Relaxed point defects in W3O8Zn3 (P213)

Each is one defect in a periodic cell, named by the atoms that it adds and removes. Nearby atoms may have rearranged, and its site needn't be the most stable one. Unless it was free, the lattice is the bulk crystal's, which may come from another functional.

O in place of one W atom (O65W23Zn24, charge -4), loosely relaxed in r2SCAN:
112
Lattice="8.5278 8.5278 0 8.5278 0 -8.5278 0 8.5278 -8.5278" pbc="T T T"
Zn 8.669 8.637 -16.948
Zn 10.794 10.574 -14.958
Zn 15.061 14.65 -14.621
Zn 9.797 7.302 -14.025
O 9.491 9.301 -13.895
O 12.506 11.598 -13.895
W 11.783 13.455 -13.831
O 7.704 7.41 -13.74
O 10.289 11.828 -13.671
W 7.503 9.472 -13.552
O 13.684 13.895 -13.644
Zn 17.003 12.87 -12.877
Zn 12.768 8.497 -12.734
Zn 12.715 16.912 -12.723
W 11.652 11.866 -12.087
O 9.627 7.566 -11.959
O 11.418 9.722 -11.902
W 9.288 9.582 -11.838
O 11.906 13.929 -11.82
W 7.569 7.76 -11.746
Zn 14.002 13.878 -11.678
O 7.576 5.615 -11.598
O 5.497 7.555 -11.45
O 7.257 9.792 -11.525
O 9.555 11.702 -11.467
O 13.498 11.935 -11.483
Zn 10.938 6.637 -10.913
Zn 10.854 15.158 -10.873
Zn 14.688 10.92 -10.484
Zn 6.162 10.886 -10.344
O 9.795 5.533 -9.849
Zn 3.039 9.776 -9.753
Zn 11.576 9.795 -9.813
O 11.496 11.834 -9.798
O 11.88 7.732 -9.665
O 9.466 9.868 -9.722
O 9.81 14.043 -9.725
W 9.503 3.511 -9.6
O 7.45 7.431 -9.634
O 3.292 7.711 -9.622
O 5.063 9.538 -9.563
W 7.774 5.301 -9.502
O 5.652 5.45 -9.49
O 13.623 9.643 -9.485
W 9.461 12.022 -9.485
W 7.786 13.862 -9.442
O 7.455 3.286 -9.343
W 5.307 7.527 -9.319
W 13.883 7.6 -9.303
O 7.433 11.868 -9.319
Zn 12.889 12.683 -8.668
Zn 4.395 12.688 -8.62
Zn 8.609 8.615 -8.466
W 9.608 5.251 -7.813
O 9.928 7.34 -7.698
O 3.197 9.478 -7.675
O 11.704 9.489 -7.721
O 5.293 11.296 -7.683
W 9.571 13.75 -7.713
O 9.447 3.177 -7.62
O 1.395 7.312 -7.574
W 3.533 7.456 -7.581
W 12.054 7.478 -7.603
O 11.726 5.345 -7.545
W 5.267 9.263 -7.502
W 13.759 9.295 -7.487
O 9.278 11.708 -7.491
O 7.605 5.063 -7.442
O 3.203 5.32 -7.436
O 7.555 13.649 -7.376
O 5.236 2.904 -7.304
Zn 7.386 3 -7.28
O 5.548 7.185 -7.312
O 14.087 7.285 -7.284
O 7.327 0.932 -7.161
O 7.34 9.422 -7.201
Zn 7.118 11.65 -7.142
Zn 10.428 10.454 -6.65
Zn 6.688 6.172 -6.162
O 9.741 5.488 -5.725
O 1.274 5.229 -5.585
O 11.844 7.215 -5.554
Zn 9.803 7.422 -5.558
O 3.036 3 -5.538
O 3.362 7.144 -5.487
O 5.513 9.274 -5.429
O 9.487 9.397 -5.364
O 5.354 1.069 -5.35
W 3.363 5.024 -5.321
O 7.178 3.029 -5.207
W 5.061 3.2 -5.217
O 7.726 7.446 -5.21
O 7.456 11.482 -5.206
O 5.416 5.203 -5.082
W 7.461 9.518 -5.056
Zn 8.632 4.281 -4.441
W 3.244 3.309 -3.51
O 9.695 7.57 -3.499
O 2.935 1.228 -3.338
O 3.502 5.366 -3.315
W 9.307 9.567 -3.307
O 1.132 3.192 -3.192
O 5.25 3.433 -3.155
W 7.642 7.777 -3.208
Zn 5.595 5.504 -3.037
O 7.669 5.609 -3.025
O 7.291 9.795 -2.99
O 5.525 7.594 -2.898
O 3.052 3.335 -1.394
O 0.971 1.382 -1.204
O 5.651 5.514 -0.955
O 7.482 7.469 -1.05

O in place of one W atom (O65W23Zn24, charge -1, atomic moments summing to 0.9 μB), loosely relaxed in r2SCAN:
112
Lattice="8.5278 8.5278 0 8.5278 0 -8.5278 0 8.5278 -8.5278" pbc="T T T"
Zn 8.679 8.632 -16.919
Zn 10.792 10.643 -14.923
Zn 15.065 14.662 -14.621
Zn 9.814 7.335 -14.038
O 12.421 11.563 -13.955
O 9.521 9.377 -13.875
W 11.759 13.525 -13.914
O 7.721 7.411 -13.758
O 13.593 13.876 -13.664
W 7.509 9.477 -13.548
O 10.307 12.055 -13.548
Zn 12.721 16.948 -12.714
W 11.649 11.798 -12.071
O 9.64 7.565 -11.973
O 11.463 13.791 -11.993
O 11.47 9.775 -11.913
W 7.58 7.734 -11.756
W 9.282 9.565 -11.811
Zn 14.071 13.878 -11.698
O 7.573 5.575 -11.632
O 13.449 11.964 -11.578
O 5.471 7.46 -11.489
O 7.261 9.758 -11.51
O 9.592 11.64 -11.451
Zn 10.946 6.632 -10.914
Zn 10.842 15.163 -10.82
Zn 14.664 10.949 -10.479
Zn 6.174 10.875 -10.337
O 9.79 5.528 -9.861
Zn 11.56 9.775 -9.763
O 11.53 11.82 -9.844
O 7.441 7.402 -9.656
O 11.901 7.734 -9.671
Zn 3.047 9.781 -9.73
O 9.473 9.846 -9.704
O 9.822 14.017 -9.704
W 9.513 3.503 -9.598
O 5.623 5.412 -9.559
O 3.299 7.703 -9.629
O 5.066 9.518 -9.58
W 7.769 5.289 -9.519
O 13.639 9.65 -9.485
W 9.47 12.003 -9.464
W 7.796 13.854 -9.432
O 7.459 3.278 -9.348
W 5.307 7.511 -9.328
W 13.898 7.6 -9.302
O 7.443 11.86 -9.309
Zn 4.415 12.665 -8.651
Zn 12.886 12.67 -8.622
Zn 8.586 8.595 -8.477
W 9.606 5.276 -7.836
O 9.941 7.351 -7.71
O 3.195 9.471 -7.665
O 11.722 9.495 -7.711
O 5.292 11.284 -7.682
W 9.584 13.742 -7.692
O 9.486 3.201 -7.59
O 1.4 7.304 -7.569
W 3.537 7.451 -7.58
W 12.067 7.492 -7.608
O 7.62 5.071 -7.452
O 11.774 5.316 -7.482
W 5.264 9.25 -7.524
W 13.778 9.305 -7.48
O 9.271 11.703 -7.475
O 3.208 5.314 -7.429
O 7.56 13.648 -7.365
O 5.255 2.903 -7.295
Zn 7.401 3.011 -7.271
O 5.557 7.173 -7.328
O 14.09 7.285 -7.279
O 7.34 0.945 -7.156
O 7.34 9.414 -7.193
Zn 7.122 11.639 -7.17
Zn 10.448 10.467 -6.654
Zn 6.682 6.163 -6.168
O 9.797 5.564 -5.768
O 1.291 5.236 -5.58
Zn 9.792 7.489 -5.571
O 3.052 2.998 -5.532
O 3.374 7.147 -5.486
O 11.835 7.213 -5.539
O 5.531 9.268 -5.423
O 5.372 1.062 -5.347
W 3.376 5.023 -5.314
O 9.464 9.446 -5.343
O 7.203 3.033 -5.188
W 5.076 3.199 -5.207
O 7.691 7.46 -5.182
O 7.465 11.461 -5.208
O 5.431 5.199 -5.069
W 7.431 9.532 -5.075
Zn 8.526 12.862 -4.377
Zn 8.552 4.315 -4.346
Zn 4.253 8.448 -4.22
W 3.258 3.307 -3.507
O 9.65 7.62 -3.401
O 2.918 1.22 -3.335
O 3.514 5.363 -3.308
W 9.313 9.597 -3.292
O 1.127 3.173 -3.193
W 7.62 7.786 -3.201
O 5.26 3.425 -3.144
Zn 5.59 5.481 -3.018
O 7.687 5.621 -3.032
O 7.265 9.822 -3.012
O 5.554 7.593 -2.91
O 3.049 3.332 -1.391
O 0.968 1.356 -1.228
O 7.514 7.475 -1.081
O 5.666 5.521 -0.946

O in place of one W atom (O65W23Zn24, charge -3, atomic moments summing to 0.9 μB), loosely relaxed in r2SCAN:
112
Lattice="8.5278 8.5278 0 8.5278 0 -8.5278 0 8.5278 -8.5278" pbc="T T T"
Zn 8.672 8.639 -16.946
Zn 10.792 10.619 -14.936
Zn 15.062 14.652 -14.615
Zn 9.8 7.319 -14.031
O 9.507 9.338 -13.882
O 12.462 11.585 -13.925
W 11.778 13.486 -13.895
O 7.708 7.414 -13.746
O 10.283 11.922 -13.605
O 13.659 13.88 -13.641
W 7.509 9.476 -13.546
Zn 17.017 12.861 -12.885
Zn 12.785 8.471 -12.739
Zn 12.709 16.929 -12.725
W 11.651 11.826 -12.078
O 9.629 7.567 -11.965
O 11.445 9.746 -11.905
O 11.669 13.845 -11.911
W 9.281 9.573 -11.822
W 7.57 7.745 -11.749
Zn 13.999 13.878 -11.682
O 7.561 5.599 -11.609
O 5.478 7.504 -11.469
O 7.256 9.777 -11.512
O 9.594 11.677 -11.453
O 13.466 11.918 -11.534
Zn 10.943 6.637 -10.916
Zn 10.824 15.176 -10.854
Zn 14.686 10.929 -10.485
Zn 6.165 10.884 -10.333
O 9.791 5.534 -9.86
Zn 11.569 9.78 -9.785
O 11.52 11.823 -9.815
O 11.892 7.732 -9.669
Zn 3.036 9.778 -9.741
O 9.469 9.855 -9.712
O 9.819 14.028 -9.71
W 9.506 3.507 -9.601
O 7.439 7.418 -9.643
O 3.284 7.709 -9.628
O 5.06 9.531 -9.566
W 7.771 5.295 -9.511
O 5.63 5.426 -9.538
O 13.631 9.65 -9.487
W 9.47 12.01 -9.467
W 7.792 13.858 -9.433
O 7.454 3.284 -9.342
W 5.296 7.521 -9.322
W 13.899 7.603 -9.306
O 7.441 11.865 -9.309
Zn 4.405 12.68 -8.639
Zn 12.888 12.672 -8.639
Zn 8.595 8.605 -8.463
W 9.605 5.264 -7.828
O 9.941 7.342 -7.712
O 3.196 9.479 -7.661
O 11.714 9.493 -7.715
O 5.293 11.297 -7.682
W 9.574 13.747 -7.699
O 9.466 3.193 -7.604
O 1.393 7.31 -7.57
W 3.532 7.454 -7.584
W 12.067 7.487 -7.608
O 11.753 5.339 -7.529
W 5.267 9.263 -7.503
W 13.769 9.295 -7.486
O 9.272 11.708 -7.475
O 7.611 5.072 -7.449
O 3.202 5.316 -7.434
O 7.557 13.653 -7.371
O 5.249 2.902 -7.297
Zn 7.398 3.01 -7.272
O 5.548 7.179 -7.321
O 14.095 7.283 -7.283
O 7.335 0.941 -7.155
O 7.338 9.42 -7.201
Zn 7.12 11.645 -7.143
Zn 10.436 10.459 -6.647
Zn 6.688 6.18 -6.163
O 9.783 5.513 -5.749
O 1.281 5.235 -5.578
O 11.856 7.198 -5.556
Zn 9.804 7.447 -5.574
O 3.044 3.002 -5.536
O 3.364 7.148 -5.489
O 5.509 9.276 -5.431
O 9.487 9.41 -5.361
O 5.365 1.067 -5.347
W 3.371 5.025 -5.318
O 7.19 3.031 -5.196
W 5.067 3.205 -5.21
O 7.734 7.445 -5.212
O 7.443 11.487 -5.202
O 5.425 5.205 -5.076
W 7.459 9.521 -5.058
Zn 8.592 4.313 -4.393
W 3.252 3.308 -3.507
O 9.698 7.58 -3.512
O 2.936 1.229 -3.337
O 3.507 5.366 -3.312
W 9.309 9.575 -3.307
O 1.135 3.193 -3.187
W 7.644 7.781 -3.214
O 5.257 3.433 -3.148
Zn 5.596 5.501 -3.033
O 7.686 5.603 -3.027
O 7.285 9.802 -2.993
O 5.534 7.591 -2.897
O 3.05 3.337 -1.391
O 0.971 1.385 -1.201
O 7.493 7.462 -1.052
O 5.66 5.517 -0.954
